Relaxed surfaces of ZnNi5Te2 (I4/mmm)

Miller indices refer to the conventional cell with roughly a = 3.6 Å, c = 19.9 Å. A slab's termination, or an adsorbate's site, needn't be the most stable one. Unless it was free, the lattice is the bulk crystal's, which may come from another functional.

A (001) slab (10 Ni, 4 Te and 2 Zn atoms), relaxed in RPBE:
16
Lattice="3.6559 0 0 0 3.6559 0 0 0 31.3221" pbc="T T F"
Te 1.828 1.828 5.811
Ni 1.828 0 7.541
Ni 0 1.828 7.541
Zn 0 0 9.319
Ni 1.828 1.828 9.319
Ni 1.828 0 11.097
Ni 0 1.828 11.097
Te 1.828 1.828 12.827
Te 0 0 18.495
Ni 1.828 0 20.225
Ni 0 1.828 20.225
Ni 0 0 22.003
Zn 1.828 1.828 22.003
Ni 1.828 0 23.781
Ni 0 1.828 23.781
Te 0 0 25.511

A (001) slab with H added as an adsorbate (1 H, 20 Ni, 8 Te and 4 Zn atoms), relaxed in RPBE with the first 26 atoms held:
33
Lattice="3.6559 3.6559 0 -3.6559 3.6559 0 0 0 31.3221" pbc="T T F"
Te -1.828 1.828 4.561
Te 1.828 1.828 4.561
Ni 0 1.828 6.291
Ni -1.828 3.656 6.291
Ni 1.828 3.656 6.291
Ni 0 5.484 6.291
Zn 0 0 8.069
Ni -1.828 1.828 8.069
Ni 1.828 1.828 8.069
Zn 0 3.656 8.069
Ni 0 1.828 9.847
Ni -1.828 3.656 9.847
Ni 1.828 3.656 9.847
Ni 0 5.484 9.847
Te -1.828 1.828 11.577
Te 1.828 1.828 11.577
Te 0 0 17.245
Te 0 3.656 17.245
Ni 0 1.828 18.975
Ni -1.828 3.656 18.975
Ni 1.828 3.656 18.975
Ni 0 5.484 18.975
Ni 0 0 20.753
Zn -1.828 1.828 20.753
Zn 1.828 1.828 20.753
Ni 0 3.656 20.753
Ni -0.006 1.828 22.583
Ni -1.828 3.65 22.583
Ni 1.828 3.662 22.583
Ni 0.006 5.484 22.583
H -1.828 1.828 22.756
Te 0 0 24.342
Te 0 3.656 24.342
